Relaxed structures from a DFT study of F2 adsorbed on a free monolayer of MoS2

They can include metastable forms and reference structures, such as a clean host or a free molecule. Learned potentials proposed many of the starting structures, and made any amorphous part.

A slab (F2Mo16S32), relaxed in r2SCAN+rVV10 with the first atom held:
50
Lattice="12.6927 0 0 -6.3464 10.9922 0 0 0 20" pbc="T T F"
S 1.587 0.916 5
S 4.728 0.929 4.922
S 7.916 0.915 4.876
S 11.097 0.912 4.895
S -0.002 3.674 4.893
S 3.155 3.66 4.934
S 6.315 3.679 4.89
S 9.499 3.675 4.869
S -1.594 6.428 4.874
S 1.58 6.415 4.904
S 4.744 6.421 4.913
S 7.903 6.431 4.889
S -3.2 9.181 4.92
S -0.019 9.171 4.896
S 3.168 9.165 4.905
S 6.34 9.178 4.934
Mo 6.345 1.842 6.439
Mo 9.498 1.84 6.426
Mo -1.604 4.595 6.424
Mo 7.914 4.59 6.434
Mo -3.183 7.324 6.437
Mo -0.013 7.336 6.446
Mo 1.573 10.084 6.448
Mo 3.185 1.845 6.532
Mo -0.043 1.858 6.466
Mo 1.567 4.592 6.47
Mo 4.742 4.591 6.47
Mo 3.158 7.337 6.465
Mo 6.328 7.337 6.469
Mo -4.764 10.059 6.53
Mo -1.594 10.08 6.467
Mo 4.741 10.087 6.471
S 4.819 0.924 8.017
S 7.928 0.929 7.993
S 11.052 0.938 8.002
S -0.048 3.703 8.001
S 3.163 3.702 8.049
S 6.347 3.672 8.003
S 9.502 3.675 7.979
S -1.601 6.41 7.992
S 1.564 6.428 8.017
S 4.743 6.422 8.024
S 7.926 6.407 8.002
S -3.151 9.102 8.016
S 6.31 9.15 8.049
S -0.003 9.162 8.01
S 3.149 9.172 8.018
S 1.593 0.914 8.075
F 2.579 0.332 9.366
F 0.747 1.425 9.419

A slab (F2Mo16S32), relaxed in r2SCAN+rVV10 with the first atom held:
50
Lattice="12.6927 0 0 -6.3464 10.9922 0 0 0 20" pbc="T T F"
S 1.587 0.916 5
S 4.729 0.93 4.919
S 7.916 0.915 4.873
S 11.098 0.913 4.892
S -0.001 3.673 4.893
S 3.154 3.66 4.932
S 6.316 3.68 4.887
S 9.5 3.676 4.867
S -1.594 6.428 4.874
S 1.58 6.414 4.903
S 4.744 6.422 4.912
S 7.904 6.432 4.887
S -3.2 9.181 4.92
S -0.019 9.171 4.894
S 3.168 9.165 4.902
S 6.341 9.179 4.932
Mo 6.346 1.843 6.436
Mo 9.498 1.84 6.422
Mo -1.603 4.595 6.423
Mo 7.915 4.591 6.432
Mo -3.182 7.324 6.437
Mo -0.013 7.336 6.445
Mo 1.573 10.084 6.445
Mo 3.186 1.845 6.529
Mo -0.043 1.857 6.465
Mo 1.568 4.591 6.469
Mo 4.743 4.591 6.468
Mo 3.158 7.337 6.463
Mo 6.328 7.338 6.468
Mo -4.764 10.059 6.53
Mo -1.594 10.081 6.465
Mo 4.74 10.087 6.468
S 4.821 0.925 8.014
S 7.928 0.929 7.99
S 11.049 0.938 7.999
S -0.047 3.701 8.001
S 3.164 3.701 8.047
S 6.347 3.672 8.001
S 9.502 3.674 7.977
S -1.6 6.41 7.991
S 1.565 6.428 8.016
S 4.743 6.422 8.022
S 7.926 6.408 8.001
S -3.15 9.104 8.015
S -0.003 9.162 8.008
S 3.149 9.172 8.016
S 6.309 9.15 8.047
S 1.592 0.912 8.074
F 2.586 0.343 9.365
F 0.731 1.397 9.418

A slab (F2Mo16S32), relaxed in r2SCAN+rVV10 with the first atom held:
50
Lattice="12.6927 0 0 -6.3464 10.9922 0 0 0 20" pbc="T T F"
S 1.587 0.916 5
S 7.926 6.403 4.949
S 4.739 0.913 5.013
S 7.911 0.9 4.985
S 11.098 0.906 4.976
S 6.328 3.64 4.974
S 9.509 3.642 4.955
S 0.004 3.657 5.001
S -1.582 6.407 4.969
S 1.578 6.387 5.014
S 4.734 6.401 4.974
S -0.011 9.148 4.993
S 3.152 9.142 4.984
S -3.171 9.159 4.968
S 6.327 9.155 4.954
S 3.145 3.643 5.081
Mo -0.019 1.816 6.547
Mo 9.506 1.819 6.527
Mo -1.613 4.569 6.518
Mo 4.776 4.584 6.546
Mo 7.927 4.567 6.505
Mo -3.182 7.318 6.513
Mo -0.01 7.318 6.55
Mo 3.165 7.319 6.55
Mo 6.337 7.322 6.504
Mo -4.777 10.051 6.517
Mo -1.596 10.065 6.549
Mo 1.575 10.064 6.544
Mo 4.746 10.063 6.526
Mo 3.151 1.794 6.611
Mo 6.338 1.822 6.55
Mo 1.547 4.572 6.611
S 1.537 0.838 8.096
S 4.769 0.885 8.129
S 7.93 0.907 8.098
S 11.082 0.897 8.09
S -0.087 3.652 8.097
S 6.375 3.666 8.082
S 9.498 3.656 8.072
S -1.614 6.4 8.083
S 1.569 6.429 8.129
S 4.78 6.429 8.081
S 7.923 6.402 8.059
S -3.194 9.135 8.082
S -0.01 9.149 8.104
S 6.333 9.138 8.072
S 3.168 9.155 8.097
S 3.14 3.64 8.156
F 2.152 3.064 9.447
F 3.993 4.14 9.499

A slab (F2Mo16S32), relaxed in r2SCAN+rVV10 with the first atom held:
50
Lattice="12.6927 0 0 -6.3464 10.9922 0 0 0 20" pbc="T T F"
S 1.587 0.916 5
S 4.752 0.919 4.989
S 7.94 0.919 4.989
S 11.105 0.918 4.999
S 0 3.655 5.008
S 3.185 3.658 5.028
S 9.506 3.659 5.029
S -1.589 6.386 4.984
S 1.588 6.386 4.983
S 4.764 6.387 5.016
S 7.929 6.387 5.016
S -0.001 9.146 4.964
S 6.346 9.147 4.991
S -3.183 9.155 4.971
S 3.182 9.155 4.97
S 6.346 3.674 5.096
Mo -3.165 7.331 6.533
Mo 0 7.316 6.528
Mo 3.164 7.331 6.532
Mo -4.76 10.069 6.543
Mo -1.591 10.063 6.52
Mo 1.591 10.063 6.519
Mo 4.76 10.07 6.542
Mo 0 1.823 6.559
Mo 3.172 1.818 6.565
Mo 6.346 1.791 6.561
Mo 9.52 1.819 6.565
Mo -1.586 4.568 6.564
Mo 1.585 4.568 6.564
Mo 4.742 4.593 6.626
Mo 7.95 4.593 6.626
Mo 6.346 7.328 6.562
S 1.584 0.898 8.113
S 4.751 0.866 8.097
S 7.942 0.865 8.096
S 11.108 0.898 8.112
S 3.145 3.646 8.144
S 9.547 3.646 8.144
S 0 3.654 8.119
S -1.579 6.417 8.098
S 1.579 6.418 8.097
S 4.721 6.469 8.111
S 7.97 6.469 8.112
S 0 9.149 8.074
S -3.165 9.158 8.088
S 3.164 9.158 8.087
S 6.345 9.165 8.105
S 6.346 3.68 8.17
F 6.352 2.692 9.514
F 6.341 4.825 9.462

A slab (F2Mo16S32), relaxed in r2SCAN+rVV10 with the first atom held:
50
Lattice="12.6927 0 0 -6.3464 10.9922 0 0 0 20" pbc="T T F"
S 1.587 0.916 5
S 4.746 0.906 5.027
S 7.909 0.901 5.018
S 11.083 0.914 4.986
S -0.003 3.667 5.034
S 3.15 3.664 5.048
S 6.321 3.651 5.02
S 9.508 3.658 5.011
S -1.585 6.408 5.038
S 4.738 6.391 5.01
S 7.92 6.393 4.992
S -0.011 9.137 5.049
S -3.171 9.155 5.004
S 3.144 9.151 5.007
S 6.338 9.151 4.983
S 1.556 6.395 5.116
Mo -0.02 1.809 6.549
Mo 6.337 7.317 6.541
Mo -4.771 10.068 6.547
Mo 4.748 10.074 6.536
Mo 3.161 1.823 6.582
Mo 6.331 1.823 6.579
Mo 9.503 1.822 6.56
Mo 1.561 4.544 6.644
Mo -1.608 4.566 6.582
Mo 4.748 4.573 6.585
Mo 7.916 4.57 6.563
Mo -3.201 7.32 6.555
Mo -0.041 7.323 6.648
Mo 3.185 7.337 6.582
Mo -1.599 10.069 6.584
Mo 1.576 10.07 6.583
S 1.563 0.893 8.115
S 4.746 0.908 8.138
S 7.926 0.914 8.131
S 11.091 0.896 8.104
S -0.052 3.586 8.128
S 9.493 3.647 8.124
S 6.34 3.657 8.133
S -1.675 6.401 8.133
S 4.782 6.416 8.118
S 7.908 6.407 8.109
S -3.204 9.151 8.118
S 3.193 9.184 8.114
S 6.334 9.154 8.092
S 3.178 3.635 8.163
S 1.549 6.393 8.191
S -0.019 9.181 8.164
F 0.575 5.791 9.482
F 2.383 6.922 9.534

A slab (F2Mo16S32), relaxed in r2SCAN+rVV10 with the first atom held:
50
Lattice="12.6927 0 0 -6.3464 10.9922 0 0 0 20" pbc="T T F"
S 1.587 0.916 5
S 4.782 0.92 5.014
S 7.942 0.91 5.038
S 11.106 0.903 5.03
S 0.012 3.66 5.021
S 3.194 3.669 5.046
S 9.518 3.653 5.03
S -1.577 6.396 5
S 1.611 6.41 5.046
S 7.935 6.393 5.019
S -3.16 9.156 4.994
S 0.024 9.16 5.014
S 6.34 9.154 5.019
S 6.345 3.667 5.059
S 4.752 6.396 5.126
S 3.185 9.141 5.059
Mo -3.159 7.321 6.55
Mo -4.75 10.076 6.55
Mo 0.006 1.825 6.572
Mo 3.175 1.812 6.563
Mo 6.358 1.826 6.595
Mo 9.528 1.826 6.59
Mo -1.58 4.572 6.572
Mo 1.587 4.569 6.593
Mo 7.945 4.576 6.595
Mo -0.006 7.323 6.563
Mo 6.382 7.338 6.592
Mo -1.575 10.072 6.558
Mo 1.597 10.072 6.595
Mo 4.772 10.072 6.595
Mo 4.758 4.547 6.656
Mo 3.154 7.326 6.657
S 1.593 0.898 8.117
S 4.76 0.896 8.128
S 7.943 0.91 8.149
S 11.121 0.916 8.143
S 3.144 3.592 8.142
S -0.004 3.651 8.135
S 9.537 3.66 8.143
S -1.589 6.41 8.117
S 1.519 6.406 8.142
S 7.982 6.419 8.127
S -3.163 9.155 8.104
S -0.008 9.153 8.128
S 6.387 9.182 8.127
S 6.377 3.639 8.174
S 4.747 6.393 8.202
S 3.176 9.182 8.174
F 3.757 5.82 9.492
F 5.605 6.885 9.546

A slab (F2Mo16S32), relaxed in r2SCAN+rVV10 with the first atom held:
50
Lattice="12.6927 0 0 -6.3464 10.9922 0 0 0 20" pbc="T T F"
S 1.587 0.916 5
S 4.76 0.916 5
S 7.934 0.916 5
S 11.106 0.916 5
S 0.001 3.666 5.001
S 3.173 3.664 5.003
S 6.347 3.666 5.001
S 9.52 3.665 5.001
S -1.586 6.413 5.002
S 1.587 6.412 5.003
S 4.76 6.412 5.003
S 7.933 6.413 5.002
S -3.173 9.16 5.002
S 0.001 9.16 5.002
S 3.174 9.16 5.002
S 6.347 9.16 5.002
Mo 0 1.833 6.555
Mo 3.174 1.832 6.557
Mo 6.348 1.833 6.554
Mo 9.52 1.832 6.556
Mo -1.586 4.58 6.557
Mo 1.587 4.58 6.558
Mo 4.76 4.58 6.558
Mo 7.933 4.581 6.557
Mo -3.173 7.329 6.558
Mo 0.001 7.329 6.558
Mo 3.174 7.328 6.558
Mo 6.347 7.329 6.558
Mo -4.76 10.077 6.557
Mo -1.586 10.077 6.557
Mo 1.587 10.076 6.557
Mo 4.76 10.077 6.557
S 1.584 0.917 8.109
S 4.764 0.917 8.109
S 7.933 0.917 8.111
S 11.107 0.917 8.111
S 0 3.663 8.112
S 3.174 3.663 8.114
S 6.347 3.663 8.112
S 9.52 3.664 8.112
S -1.586 6.412 8.113
S 1.587 6.412 8.114
S 4.76 6.412 8.114
S 7.933 6.412 8.113
S -3.173 9.162 8.113
S 0.001 9.161 8.113
S 3.174 9.161 8.113
S 6.347 9.161 8.113
F 3.15 0.074 10.925
F 3.189 1.468 11.056

A slab (F2Mo16S32), relaxed in r2SCAN+rVV10 with the first atom held:
50
Lattice="12.6927 0 0 -6.3464 10.9922 0 0 0 20" pbc="T T F"
S 1.587 0.916 5
S 4.771 0.909 4.964
S 7.956 0.922 5.011
S -0.003 3.666 5.027
S 3.178 3.691 4.982
S 6.365 3.692 4.987
S 9.537 3.662 5.04
S -1.579 6.403 5.027
S 1.593 6.423 5.012
S 4.773 6.443 5.011
S 7.943 6.423 5.022
S -3.171 9.155 5.008
S 0.017 9.158 5.007
S 3.195 9.178 5.045
S 6.344 9.177 5.046
S 11.11 0.91 5.114
Mo 3.199 1.842 6.518
Mo 6.337 1.844 6.523
Mo 4.769 4.596 6.544
Mo -1.577 10.081 6.547
Mo 0.046 1.841 6.595
Mo 9.493 1.839 6.617
Mo -1.577 4.58 6.595
Mo 1.594 4.589 6.56
Mo 7.943 4.589 6.572
Mo -3.162 7.332 6.576
Mo 0.007 7.331 6.571
Mo 3.176 7.332 6.575
Mo 6.361 7.337 6.583
Mo -4.738 10.086 6.574
Mo 1.585 10.084 6.576
Mo 4.767 10.062 6.654
S 1.679 0.937 8.098
S 4.766 0.93 8.085
S 7.85 0.935 8.106
S 0.031 3.675 8.141
S 3.194 3.666 8.093
S 6.339 3.667 8.1
S -1.575 6.422 8.138
S 1.592 6.41 8.125
S 4.767 6.407 8.124
S 7.946 6.415 8.133
S 3.144 9.134 8.148
S -3.149 9.171 8.122
S -0.006 9.168 8.121
S 11.112 0.883 8.192
S 9.511 3.681 8.155
S 6.392 9.149 8.158
F 10.037 0.618 9.491
F 12.145 0.93 9.518
